Relaxed structures from a DFT study of Mn on Cd's site at the intrinsic stacking fault on (111) in CdTe (F-43m)

They can include metastable forms and reference structures, such as a clean host or a free molecule. Learned potentials proposed many of the starting structures, and made any amorphous part.

A guest at one site (Cd59MnTe60, net moment 5 μB), relaxed in r2SCAN:
120
Lattice="13.9106 -8.0313 0 0 16.0625 0 0 0 18.9464" pbc="T T T"
Cd 4.636 0.01 0.017
Cd 2.329 4.01 0.018
Cd 6.946 4.011 0.016
Te 6.954 -4.003 2.834
Te 11.604 -4.021 2.834
Te 0 0 2.831
Te 9.274 0 2.831
Te 11.58 4.011 2.834
Te 0.01 8.024 2.834
Te 4.637 8.031 2.831
Te 9.264 8.024 2.834
Te 2.319 12.06 2.834
Te 4.637 0.083 2.863
Te 2.39 3.975 2.863
Te 6.884 3.975 2.862
Cd 9.274 -5.353 3.774
Cd 2.332 -1.321 3.775
Cd 6.942 -1.32 3.773
Cd 11.595 -1.34 3.774
Cd 0.023 2.679 3.774
Mn 4.637 2.677 3.778
Cd 9.251 2.68 3.773
Cd 2.328 6.673 3.774
Cd 6.947 6.672 3.774
Cd 11.59 6.692 3.775
Cd 0 10.708 3.774
Cd 4.637 10.711 3.774
Te 4.637 2.677 6.529
Te 9.274 -5.354 6.616
Te 2.32 -1.336 6.616
Te 6.953 -1.337 6.615
Te 11.591 -1.338 6.615
Te 0.002 2.678 6.615
Te 9.271 2.678 6.615
Te 2.319 6.69 6.615
Te 6.954 6.691 6.615
Te 11.592 6.693 6.615
Te 0 10.709 6.616
Te 4.637 10.708 6.615
Cd 2.334 1.348 7.55
Cd 6.941 1.347 7.55
Cd 4.637 5.336 7.549
Cd 11.594 -6.692 7.566
Cd 4.637 -2.677 7.566
Cd 9.273 -2.676 7.566
Cd 11.591 1.339 7.566
Cd -0.001 5.355 7.566
Cd 9.273 5.355 7.566
Cd 2.319 9.368 7.566
Cd 6.955 9.369 7.566
Cd 0.001 13.387 7.566
Te 11.594 -6.693 10.412
Te 4.637 -2.677 10.411
Te 9.273 -2.675 10.412
Te 2.324 1.342 10.397
Te 6.95 1.342 10.397
Te 11.591 1.338 10.411
Te 4.637 5.348 10.397
Te 0 5.354 10.41
Te 9.274 5.354 10.411
Te 2.32 9.369 10.411
Te 6.954 9.369 10.411
Te 0 13.387 10.412
Cd 9.274 -5.354 11.361
Cd 2.32 -1.334 11.358
Cd 6.954 -1.334 11.358
Cd 11.593 -1.339 11.366
Cd 0.005 2.676 11.358
Cd 4.637 2.678 11.365
Cd 9.269 2.676 11.358
Cd 2.322 6.69 11.358
Cd 6.952 6.689 11.358
Cd 11.591 6.692 11.366
Cd 0 10.709 11.361
Cd 4.637 10.71 11.366
Te 9.274 -5.354 14.206
Te 2.317 -1.336 14.205
Te 6.956 -1.336 14.205
Te 11.598 -1.342 14.211
Te 0.001 2.676 14.205
Te 4.637 2.677 14.208
Te 9.272 2.676 14.205
Te 2.32 6.693 14.205
Te 6.953 6.693 14.205
Te 11.586 6.69 14.211
Te 0 10.708 14.206
Te 4.637 10.715 14.211
Cd 11.592 -6.694 15.152
Cd 4.637 -2.669 15.161
Cd 9.275 -2.676 15.152
Cd 2.318 1.339 15.157
Cd 6.955 1.339 15.157
Cd 11.592 1.338 15.152
Cd 0.007 5.35 15.162
Cd 4.636 5.354 15.156
Cd 9.267 5.35 15.161
Cd 2.319 9.371 15.152
Cd 6.954 9.371 15.152
Cd -0.001 13.386 15.152
Te 4.637 -2.665 18.004
Te 9.276 -2.678 17.993
Te 2.318 1.339 17.998
Te 6.954 1.339 17.998
Te 11.594 1.337 17.993
Te 0.011 5.348 18.005
Te 9.263 5.348 18.004
Te 4.637 5.354 17.997
Te 13.908 5.354 17.993
Te 2.318 9.373 17.993
Te 6.954 9.373 17.993
Te 11.589 9.368 17.993
Cd 13.909 -8.031 18.938
Cd 6.955 -4.012 18.94
Cd 11.595 -4.017 18.94
Cd 9.274 0 18.938
Cd 11.59 4.014 18.94
Cd 0.002 8.03 18.94
Cd 4.636 8.033 18.938
Cd 9.27 8.03 18.94
Cd 2.318 12.051 18.94

A guest at one site (Cd59MnTe60, net moment 5 μB), relaxed in r2SCAN:
120
Lattice="13.9106 -8.0313 0 0 16.0625 0 0 0 18.9464" pbc="T T T"
Te 6.955 -4.013 2.836
Te 11.593 -4.017 2.836
Te 0.001 0.001 2.826
Te 4.636 0 2.829
Te 9.271 0.001 2.826
Te 2.317 4.016 2.829
Te 6.955 4.016 2.829
Te 11.59 4.014 2.836
Te 0.002 8.031 2.836
Te 4.636 8.029 2.826
Te 9.271 8.03 2.836
Te 2.317 12.05 2.836
Cd 9.273 -5.354 3.781
Cd 2.318 -1.334 3.783
Cd 6.955 -1.334 3.783
Cd 11.589 -1.337 3.775
Cd 0.003 2.675 3.783
Cd 4.636 2.677 3.771
Cd 9.27 2.675 3.782
Cd 2.321 6.691 3.783
Cd 6.951 6.691 3.783
Cd 11.594 6.694 3.775
Cd -0.001 10.709 3.781
Cd 4.636 10.706 3.775
Te 9.273 -5.354 6.622
Te 2.318 -1.331 6.625
Te 6.954 -1.331 6.625
Te 11.591 -1.338 6.616
Te 0.006 2.674 6.625
Te 4.636 2.677 6.61
Te 9.267 2.674 6.625
Te 2.324 6.689 6.625
Te 6.948 6.689 6.625
Te 11.592 6.693 6.616
Te -0.001 10.708 6.622
Te 4.636 10.708 6.617
Cd 11.593 -6.693 7.57
Cd 4.636 -2.677 7.566
Cd 9.272 -2.675 7.57
Cd 2.327 1.344 7.59
Cd 6.946 1.344 7.59
Cd 11.59 1.338 7.57
Cd 4.636 5.343 7.59
Cd -0.001 5.355 7.566
Cd 9.273 5.355 7.566
Cd 2.319 9.369 7.57
Cd 6.953 9.369 7.57
Cd 0 13.387 7.57
Te 11.603 -6.688 10.415
Te 4.636 -2.678 10.411
Te 9.263 -2.669 10.415
Te 13.909 -2.676 10.411
Te 11.58 1.343 10.415
Te 2.388 1.379 10.441
Te 6.884 1.379 10.441
Te 4.637 5.273 10.44
Te 9.274 5.355 10.411
Te 2.319 9.357 10.415
Te 6.953 9.357 10.415
Te 0.009 13.394 10.415
Cd 9.273 -5.354 11.359
Cd 2.328 -1.318 11.36
Cd 6.945 -1.318 11.359
Cd 11.59 -1.337 11.363
Cd 0.022 2.676 11.359
Mn 4.635 2.678 11.357
Cd 9.25 2.675 11.359
Cd 2.331 6.674 11.359
Cd 6.943 6.674 11.36
Cd 11.593 6.694 11.363
Cd -0.001 10.709 11.359
Cd 4.636 10.706 11.363
Te 4.637 2.677 14.114
Te 9.273 -5.354 14.205
Te 2.318 -1.335 14.205
Te 6.954 -1.336 14.205
Te 11.591 -1.338 14.207
Te 0.002 2.676 14.205
Te 9.27 2.676 14.205
Te 2.32 6.691 14.205
Te 6.952 6.691 14.205
Te 11.591 6.693 14.208
Te 0 10.708 14.205
Te 4.636 10.708 14.207
Cd 2.335 1.349 15.136
Cd 6.938 1.348 15.136
Cd 4.636 5.335 15.136
Cd 11.593 -6.692 15.153
Cd 4.636 -2.676 15.151
Cd 9.272 -2.676 15.153
Cd 11.59 1.34 15.153
Cd 0 5.353 15.151
Cd 9.272 5.354 15.151
Cd 2.318 9.368 15.153
Cd 6.955 9.369 15.153
Cd 0.001 13.386 15.152
Te 11.592 -6.692 17.994
Te 9.272 -2.677 17.994
Te 13.909 -2.676 17.992
Te 2.324 1.343 17.978
Te 6.948 1.342 17.978
Te 11.591 1.339 17.993
Te 4.636 5.347 17.978
Te 9.274 5.355 17.992
Te 2.317 9.369 17.994
Te 6.955 9.369 17.994
Te 0 13.386 17.993
Te 4.636 13.384 17.992
Cd 6.954 -4.016 18.942
Cd 11.591 -4.015 18.942
Cd 0.006 0.004 18.93
Cd 4.636 -0.001 18.936
Cd 9.266 0.004 18.93
Cd 2.317 4.016 18.936
Cd 6.955 4.016 18.935
Cd 11.592 4.016 18.942
Cd -0.001 8.031 18.942
Cd 4.636 8.024 18.931
Cd 9.274 8.031 18.942
Cd 2.318 12.047 18.942

A guest at one site (Cd59MnTe60, net moment 5 μB), relaxed in r2SCAN:
120
Lattice="13.9106 -8.0313 0 0 16.0625 0 0 0 18.9464" pbc="T T T"
Cd 11.597 -4.018 0.003
Cd 6.949 4.013 0.002
Cd 2.318 12.053 0.003
Te 6.958 -4.017 2.831
Te 11.602 -4.021 2.845
Te 0 0 2.835
Te 4.636 0 2.836
Te 9.276 -0.001 2.831
Te 2.318 4.016 2.836
Te 6.944 4.01 2.844
Te 11.589 4.015 2.831
Te -0.001 8.035 2.831
Te 4.636 8.035 2.831
Te 9.27 8.03 2.831
Te 2.318 12.06 2.844
Cd 9.276 -5.356 3.779
Cd 2.317 -1.327 3.802
Cd 6.956 -1.339 3.775
Cd 11.594 -1.339 3.779
Cd 0.01 2.671 3.801
Cd 4.627 2.672 3.801
Cd 9.271 2.676 3.779
Cd 2.318 6.695 3.775
Cd 6.952 6.692 3.779
Cd 11.59 6.693 3.775
Cd -0.001 10.712 3.779
Cd 4.637 10.712 3.778
Te 9.285 -5.36 6.62
Te 2.318 -1.255 6.648
Te 6.956 -1.338 6.615
Te 11.603 -1.346 6.62
Te 0.072 2.636 6.648
Te 4.564 2.636 6.648
Te 9.261 2.672 6.62
Te 2.318 6.694 6.615
Te 6.944 6.686 6.62
Te 11.591 6.693 6.615
Te 0 10.722 6.62
Te 4.635 10.721 6.62
Cd 11.615 -6.691 7.565
Cd 4.625 -2.658 7.564
Cd 9.276 -2.678 7.564
Mn 2.318 1.339 7.571
Cd 6.931 1.341 7.564
Cd 11.592 1.338 7.565
Cd 0.01 5.333 7.564
Cd 4.626 5.333 7.563
Cd 9.271 5.353 7.564
Cd 2.318 9.373 7.565
Cd 6.955 9.37 7.564
Cd 0.012 13.405 7.563
Te 2.318 1.339 10.326
Te 11.595 -6.692 10.41
Te 4.634 -2.674 10.41
Te 9.272 -2.677 10.41
Te 6.952 1.339 10.41
Te 11.592 1.339 10.41
Te 0 5.352 10.41
Te 4.635 5.352 10.41
Te 9.274 5.355 10.41
Te 2.318 9.369 10.41
Te 6.955 9.37 10.41
Te 0.001 13.388 10.409
Cd 2.317 -1.321 11.347
Cd 0.015 2.669 11.347
Cd 4.622 2.669 11.348
Cd 9.275 -5.354 11.361
Cd 6.953 -1.338 11.361
Cd 11.592 -1.34 11.36
Cd 9.272 2.678 11.361
Cd 2.317 6.692 11.361
Cd 6.954 6.691 11.361
Cd 11.593 6.693 11.361
Cd 0.001 10.71 11.361
Cd 4.635 10.71 11.36
Te 9.275 -5.355 14.206
Te 2.318 -1.332 14.194
Te 6.957 -1.339 14.207
Te 11.593 -1.34 14.205
Te 0.005 2.674 14.194
Te 4.631 2.674 14.194
Te 9.272 2.677 14.206
Te 2.318 6.695 14.207
Te 6.953 6.692 14.206
Te 11.59 6.692 14.207
Te 0 10.71 14.206
Te 4.636 10.711 14.206
Cd 11.596 -6.692 15.149
Cd 4.634 -2.673 15.149
Cd 6.95 1.34 15.149
Cd 0.001 5.35 15.149
Cd 4.635 5.35 15.149
Cd 0.002 13.389 15.149
Cd 9.276 -2.678 15.156
Cd 2.318 1.339 15.157
Cd 11.592 1.339 15.151
Cd 9.271 5.353 15.156
Cd 2.318 9.373 15.156
Cd 6.955 9.37 15.151
Te 11.593 -6.692 17.991
Te 4.636 -2.676 17.992
Te 9.278 -2.68 17.997
Te 2.318 1.339 17.995
Te 6.953 1.339 17.991
Te 11.592 1.339 17.991
Te 0 5.353 17.991
Te 4.635 5.353 17.991
Te 9.268 5.352 17.997
Te 2.318 9.376 17.997
Te 6.955 9.37 17.991
Te 0 13.387 17.992
Cd 6.955 -4.015 18.937
Cd -0.001 0 18.941
Cd 4.637 0 18.942
Cd 9.273 0 18.937
Cd 2.318 4.016 18.942
Cd 11.592 4.016 18.937
Cd 0 8.031 18.937
Cd 4.636 8.031 18.937
Cd 9.273 8.031 18.937

A guest at one site (Cd59MnTe60, net moment 5 μB), relaxed in r2SCAN:
120
Lattice="13.9106 -8.0313 0 0 16.0625 0 0 0 18.9464" pbc="T T T"
Te 6.952 -4.014 2.833
Te 11.589 -4.014 2.832
Te 0.005 0.004 2.813
Te 4.629 0.004 2.814
Te 9.271 0.001 2.833
Te 13.909 -0.001 2.833
Te 2.317 4.008 2.814
Te 6.956 4.017 2.832
Te 11.592 4.017 2.832
Te 4.635 8.03 2.833
Te 9.274 8.033 2.832
Te 2.317 12.045 2.832
Cd 9.271 -5.353 3.78
Cd 2.317 -1.338 3.772
Cd 6.946 -1.334 3.771
Cd 11.589 -1.338 3.78
Cd -0.001 2.677 3.771
Cd 4.636 2.678 3.771
Cd 9.274 2.678 3.78
Cd 2.317 6.684 3.771
Cd 6.955 6.694 3.78
Cd 11.599 6.698 3.771
Cd -0.001 10.708 3.78
Cd 4.635 10.707 3.78
Te 9.274 -5.355 6.621
Te 2.317 -1.338 6.612
Te 6.95 -1.336 6.615
Te 11.592 -1.339 6.621
Te -0.001 2.677 6.612
Te 4.635 2.677 6.612
Te 9.271 2.677 6.621
Te 13.909 2.679 6.621
Te 2.317 6.688 6.615
Te 6.953 6.692 6.621
Te 11.595 6.695 6.615
Te 4.636 10.71 6.621
Cd 11.595 -6.691 7.573
Cd 4.633 -2.674 7.573
Cd 9.269 -2.675 7.566
Cd 2.317 1.339 7.561
Cd 6.95 1.34 7.573
Cd 11.591 1.339 7.571
Cd 0 5.351 7.573
Cd 4.635 5.351 7.573
Cd 9.275 5.356 7.565
Cd 2.317 9.366 7.566
Cd 6.954 9.37 7.571
Cd 0.001 13.388 7.573
Te 11.597 -6.688 10.42
Te 4.629 -2.673 10.42
Te 9.27 -2.675 10.412
Te 13.909 -2.684 10.42
Te 2.317 1.339 10.405
Te 6.947 1.343 10.42
Te 11.591 1.339 10.417
Te 4.636 5.347 10.42
Te 9.275 5.356 10.412
Te 2.317 9.367 10.412
Te 6.954 9.37 10.417
Te 0.005 13.389 10.42
Cd 9.273 -5.353 11.365
Cd 2.317 -1.328 11.385
Cd 6.952 -1.337 11.364
Cd 11.59 -1.34 11.365
Cd 0.008 2.672 11.385
Cd 4.626 2.673 11.385
Cd 9.271 2.679 11.365
Cd 2.317 6.691 11.364
Cd 6.955 6.691 11.365
Cd 11.593 6.694 11.364
Cd 0 10.709 11.365
Cd 4.633 10.709 11.365
Te 9.283 -5.358 14.21
Te 2.317 -1.258 14.236
Te 6.953 -1.338 14.208
Te 11.599 -1.346 14.21
Te 0.068 2.637 14.235
Te 4.566 2.637 14.235
Te 9.261 2.674 14.21
Te 2.317 6.692 14.208
Te 6.945 6.686 14.21
Te 11.592 6.694 14.208
Te 0.001 10.72 14.21
Te 4.633 10.72 14.21
Mn 2.317 1.339 15.144
Cd 4.628 5.333 15.15
Cd 11.612 -6.689 15.151
Cd 4.622 -2.66 15.15
Cd 9.273 -2.677 15.154
Cd 6.932 1.343 15.15
Cd 11.59 1.339 15.15
Cd 0.006 5.334 15.15
Cd 9.272 5.354 15.153
Cd 2.317 9.371 15.154
Cd 6.954 9.37 15.15
Cd 0.013 13.402 15.15
Te 2.318 1.339 17.897
Te 11.593 -6.691 17.992
Te 4.632 -2.676 17.991
Te 9.27 -2.676 17.994
Te 13.909 -2.68 17.991
Te 6.951 1.341 17.991
Te 11.591 1.339 17.992
Te 4.635 5.351 17.991
Te 9.274 5.355 17.994
Te 2.317 9.368 17.994
Te 6.954 9.37 17.992
Te 0.001 13.387 17.991
Cd 6.951 -4.014 18.939
Cd 11.589 -4.015 18.939
Cd 0.017 0.011 18.917
Cd 4.619 0.009 18.918
Cd 9.27 0.002 18.939
Cd 13.909 -0.003 18.939
Cd 2.317 3.997 18.918
Cd 6.955 4.017 18.939
Cd 11.593 4.017 18.938
Cd 4.636 8.029 18.939
Cd 9.274 8.033 18.938
Cd 2.316 12.045 18.939

A guest at one site (Cd59MnTe60, net moment 5 μB), relaxed in r2SCAN:
120
Lattice="13.9106 -8.0313 0 0 16.0625 0 0 0 18.9464" pbc="T T T"
Te -0.001 0 2.74
Te 6.953 -4.015 2.831
Te 11.591 -4.019 2.83
Te 4.633 0.001 2.83
Te 9.273 0 2.83
Te 2.317 4.013 2.83
Te 6.956 4.017 2.831
Te 11.593 4.018 2.829
Te -0.001 8.03 2.831
Te 4.636 8.031 2.83
Te 9.275 8.032 2.83
Te 2.315 12.049 2.83
Cd 9.271 -5.354 3.776
Cd 2.302 -1.329 3.758
Cd 6.953 -1.337 3.776
Cd 11.591 -1.34 3.776
Cd -0.001 2.658 3.758
Cd 4.637 2.678 3.776
Cd 9.275 2.678 3.776
Cd 13.909 2.676 3.776
Cd 2.318 6.691 3.776
Cd 6.956 6.694 3.776
Cd 11.607 6.702 3.758
Cd 4.634 10.709 3.776
Te 9.272 -5.354 6.617
Te 2.311 -1.335 6.601
Te 6.954 -1.337 6.617
Te 11.59 -1.34 6.617
Te -0.001 2.67 6.601
Te 4.636 2.677 6.616
Te 9.274 2.677 6.617
Te 2.318 6.692 6.617
Te 6.955 6.694 6.617
Te 11.597 6.696 6.601
Te -0.001 10.708 6.617
Te 4.634 10.708 6.617
Cd 11.592 -6.693 7.564
Cd 4.629 -2.673 7.559
Cd 9.271 -2.678 7.57
Cd 2.317 1.338 7.564
Cd 6.954 1.34 7.569
Cd 11.592 1.338 7.569
Cd -0.001 5.347 7.559
Cd 4.637 5.353 7.569
Cd 9.279 5.358 7.559
Cd 2.316 9.369 7.57
Cd 6.954 9.371 7.57
Cd -0.001 13.386 7.564
Te 11.592 -6.693 10.41
Te 4.633 -2.676 10.407
Te 9.272 -2.68 10.415
Te 2.316 1.338 10.409
Te 6.952 1.34 10.415
Te 11.593 1.34 10.415
Te -0.001 5.351 10.407
Te 4.636 5.351 10.415
Te 9.275 5.356 10.407
Te 2.315 9.371 10.415
Te 6.957 9.371 10.415
Te -0.001 13.387 10.409
Cd 9.277 -5.357 11.373
Cd 2.316 -1.338 11.365
Cd 6.953 -1.339 11.362
Cd 11.592 -1.339 11.361
Cd -0.001 2.676 11.365
Cd 4.631 2.675 11.372
Cd 9.273 2.679 11.361
Cd 2.316 6.692 11.362
Cd 6.956 6.692 11.361
Cd 11.592 6.694 11.365
Cd -0.001 10.714 11.372
Cd 4.636 10.71 11.362
Te 9.283 -5.36 14.22
Te 2.317 -1.338 14.21
Te 6.956 -1.341 14.207
Te 11.592 -1.336 14.207
Te -0.001 2.677 14.21
Te 4.625 2.671 14.219
Te 9.27 2.677 14.207
Te 2.316 6.696 14.207
Te 6.952 6.69 14.207
Te 11.591 6.693 14.21
Te -0.001 10.721 14.219
Te 4.639 10.708 14.207
Cd 11.601 -6.698 15.177
Cd 4.636 -2.677 15.153
Cd 9.276 -2.678 15.155
Cd 2.308 1.333 15.177
Cd 6.952 1.337 15.154
Cd 11.591 1.342 15.155
Cd -0.001 5.355 15.153
Cd 4.633 5.353 15.154
Cd 9.272 5.354 15.153
Cd 2.318 9.373 15.154
Cd 6.957 9.368 15.155
Cd -0.001 13.397 15.177
Te 11.662 -6.733 18.023
Te 4.635 -2.677 17.993
Te 9.282 -2.685 17.996
Te 2.246 1.298 18.024
Te 6.943 1.334 17.995
Te 11.592 1.351 17.996
Te 4.626 5.347 17.995
Te -0.001 5.354 17.993
Te 9.273 5.354 17.993
Te 2.315 9.382 17.995
Te 6.965 9.365 17.996
Te -0.001 13.467 18.024
Cd 6.956 -4.017 18.937
Cd 11.599 -4.036 18.936
Mn -0.001 0 18.936
Cd 4.614 0.003 18.936
Cd 9.272 0 18.935
Cd 13.909 0.002 18.937
Cd 2.309 3.995 18.936
Cd 6.952 4.015 18.937
Cd 11.605 4.034 18.935
Cd 4.636 8.032 18.935
Cd 9.295 8.034 18.935
Cd 2.304 12.064 18.936
